Relaxed structures: Ba3Au2Cd2As4

In Ba3Au2Cd2As4, every Au atom was replaced by Cu, Ag or Hg. Each began in the structure of Ba3Au2Cd2As4, and the atoms and the lattice relaxed within its symmetry.

Ba3Au2Cd2As4 (P-3m1), relaxed in PBEsol (our DFT code):
{"group": "P-3m1", "cell": {"a": 4.513, "c": 16.571}, "sites": [["As", "2d", "1/3", "2/3", 0.3909], ["As", "2d", "1/3", "2/3", 0.8646], ["Au", "2d", "1/3", "2/3", 0.1367], ["Ba", "1a", 0, 0, 0], ["Ba", "2c", 0, 0, 0.2713], ["Cd", "2d", "1/3", "2/3", 0.5596]]}

Ba3Au2Cd2As4 (P-3m1), relaxed in B1WC (VASP):
{"group": "P-3m1", "cell": {"a": 4.508, "c": 16.59}, "sites": [["As", "2d", "1/3", "2/3", 0.3909], ["As", "2d", "1/3", "2/3", 0.8648], ["Au", "2d", "1/3", "2/3", 0.1362], ["Ba", "1a", 0, 0, 0], ["Ba", "2c", 0, 0, 0.2706], ["Cd", "2d", "1/3", "2/3", 0.5594]]}

Ba3Au2Cd2As4 (P-3m1), relaxed in WC (SIESTA):
{"group": "P-3m1", "cell": {"a": 4.536, "c": 16.425}, "sites": [["As", "2d", "1/3", "2/3", 0.3905], ["As", "2d", "1/3", "2/3", 0.8649], ["Au", "2d", "1/3", "2/3", 0.1371], ["Ba", "1a", 0, 0, 0], ["Ba", "2c", 0, 0, 0.2708], ["Cd", "2d", "1/3", "2/3", 0.5595]]}

Ba3Cu2Cd2As4 (P-3m1), relaxed in r2SCAN (our DFT code):
{"group": "P-3m1", "cell": {"a": 4.435, "c": 16.958}, "sites": [["As", "2d", "1/3", "2/3", 0.3908], ["As", "2d", "1/3", "2/3", 0.8659], ["Ba", "1a", 0, 0, 0], ["Ba", "2c", 0, 0, 0.2683], ["Cd", "2d", "1/3", "2/3", 0.5587], ["Cu", "2d", "1/3", "2/3", 0.1347]]}

Ba3Cu2Cd2As4 (P-3m1), relaxed in HSE06 (our DFT code):
{"group": "P-3m1", "cell": {"a": 4.457, "c": 16.884}, "sites": [["As", "2d", "1/3", "2/3", 0.3904], ["As", "2d", "1/3", "2/3", 0.866], ["Ba", "1a", 0, 0, 0], ["Ba", "2c", 0, 0, 0.2681], ["Cd", "2d", "1/3", "2/3", 0.5591], ["Cu", "2d", "1/3", "2/3", 0.1347]]}

Ba3Cu2Cd2As4 (P-3m1), relaxed in WC (SIESTA):
{"group": "P-3m1", "cell": {"a": 4.399, "c": 16.576}, "sites": [["As", "2d", "1/3", "2/3", 0.3893], ["As", "2d", "1/3", "2/3", 0.8661], ["Ba", "1a", 0, 0, 0], ["Ba", "2c", 0, 0, 0.2677], ["Cd", "2d", "1/3", "2/3", 0.5586], ["Cu", "2d", "1/3", "2/3", 0.1352]]}

Ba3Ag2Cd2As4 (P-3m1), relaxed in r2SCAN (our DFT code):
{"group": "P-3m1", "cell": {"a": 4.597, "c": 16.721}, "sites": [["Ag", "2d", "1/3", "2/3", 0.1362], ["As", "2d", "1/3", "2/3", 0.3917], ["As", "2d", "1/3", "2/3", 0.865], ["Ba", "1a", 0, 0, 0], ["Ba", "2c", 0, 0, 0.2708], ["Cd", "2d", "1/3", "2/3", 0.5599]]}

Ba3Ag2Cd2As4 (P-3m1), relaxed in B1WC (VASP):
{"group": "P-3m1", "cell": {"a": 4.535, "c": 16.462}, "sites": [["Ag", "2d", "1/3", "2/3", 0.136], ["As", "2d", "1/3", "2/3", 0.3902], ["As", "2d", "1/3", "2/3", 0.865], ["Ba", "1a", 0, 0, 0], ["Ba", "2c", 0, 0, 0.2695], ["Cd", "2d", "1/3", "2/3", 0.5599]]}

Ba3Ag2Cd2As4 (P-3m1), relaxed in HSE06 (our DFT code):
{"group": "P-3m1", "cell": {"a": 4.601, "c": 16.724}, "sites": [["Ag", "2d", "1/3", "2/3", 0.1361], ["As", "2d", "1/3", "2/3", 0.3914], ["As", "2d", "1/3", "2/3", 0.8649], ["Ba", "1a", 0, 0, 0], ["Ba", "2c", 0, 0, 0.2706], ["Cd", "2d", "1/3", "2/3", 0.5598]]}

Ba3Ag2Cd2As4 (P-3m1), relaxed in WC (SIESTA):
{"group": "P-3m1", "cell": {"a": 4.551, "c": 16.369}, "sites": [["Ag", "2d", "1/3", "2/3", 0.137], ["As", "2d", "1/3", "2/3", 0.3904], ["As", "2d", "1/3", "2/3", 0.8652], ["Ba", "1a", 0, 0, 0], ["Ba", "2c", 0, 0, 0.271], ["Cd", "2d", "1/3", "2/3", 0.5598]]}

Ba3Hg2Cd2As4 (P-3m1), relaxed in r2SCAN (our DFT code):
{"group": "P-3m1", "cell": {"a": 4.655, "c": 17.151}, "sites": [["As", "2d", "1/3", "2/3", 0.3951], ["As", "2d", "1/3", "2/3", 0.8464], ["Ba", "1a", 0, 0, 0], ["Ba", "2c", 0, 0, 0.2794], ["Cd", "2d", "1/3", "2/3", 0.5584], ["Hg", "2d", "1/3", "2/3", 0.1211]]}

Ba3Hg2Cd2As4 (P-3m1), relaxed in HSE06 (our DFT code):
{"group": "P-3m1", "cell": {"a": 4.647, "c": 17.199}, "sites": [["As", "2d", "1/3", "2/3", 0.395], ["As", "2d", "1/3", "2/3", 0.8477], ["Ba", "1a", 0, 0, 0], ["Ba", "2c", 0, 0, 0.2796], ["Cd", "2d", "1/3", "2/3", 0.5581], ["Hg", "2d", "1/3", "2/3", 0.1226]]}

Ba3Hg2Cd2As4 (P-3m1), relaxed in WC (SIESTA):
{"group": "P-3m1", "cell": {"a": 4.541, "c": 16.952}, "sites": [["As", "2d", "1/3", "2/3", 0.3941], ["As", "2d", "1/3", "2/3", 0.8398], ["Ba", "1a", 0, 0, 0], ["Ba", "2c", 0, 0, 0.2798], ["Cd", "2d", "1/3", "2/3", 0.558], ["Hg", "2d", "1/3", "2/3", 0.1182]]}

Ba3Ag2Cd2As4 (P-3m1), held on the lattice of Ba3Au2Cd2As4, relaxed in PBEsol (our DFT code):
{"group": "P-3m1", "cell": {"a": 4.514, "c": 16.569}, "sites": [["Ag", "2d", "1/3", "2/3", 0.137], ["As", "2d", "1/3", "2/3", 0.3909], ["As", "2d", "1/3", "2/3", 0.8651], ["Ba", "1a", 0, 0, 0], ["Ba", "2c", 0, 0, 0.2716], ["Cd", "2d", "1/3", "2/3", 0.5598]]}

Ba3Ag2Cd2As4 (P-3m1), held on the lattice of Ba3Au2Cd2As4, relaxed in r2SCAN (our DFT code):
{"group": "P-3m1", "cell": {"a": 4.564, "c": 16.852}, "sites": [["Ag", "2d", "1/3", "2/3", 0.1361], ["As", "2d", "1/3", "2/3", 0.3919], ["As", "2d", "1/3", "2/3", 0.865], ["Ba", "1a", 0, 0, 0], ["Ba", "2c", 0, 0, 0.2708], ["Cd", "2d", "1/3", "2/3", 0.5595]]}

Ba3Ag2Cd2As4 (P-3m1), held on the lattice of Ba3Au2Cd2As4, relaxed in HSE06 (our DFT code):
{"group": "P-3m1", "cell": {"a": 4.56, "c": 16.861}, "sites": [["Ag", "2d", "1/3", "2/3", 0.1361], ["As", "2d", "1/3", "2/3", 0.3916], ["As", "2d", "1/3", "2/3", 0.8649], ["Ba", "1a", 0, 0, 0], ["Ba", "2c", 0, 0, 0.2707], ["Cd", "2d", "1/3", "2/3", 0.5594]]}

Ba3Ag2Cd2As4 (P-3m1), held on the lattice of Ba3Au2Cd2As4, relaxed in WC (SIESTA):
{"group": "P-3m1", "cell": {"a": 4.536, "c": 16.424}, "sites": [["Ag", "2d", "1/3", "2/3", 0.137], ["As", "2d", "1/3", "2/3", 0.3905], ["As", "2d", "1/3", "2/3", 0.8653], ["Ba", "1a", 0, 0, 0], ["Ba", "2c", 0, 0, 0.271], ["Cd", "2d", "1/3", "2/3", 0.5596]]}
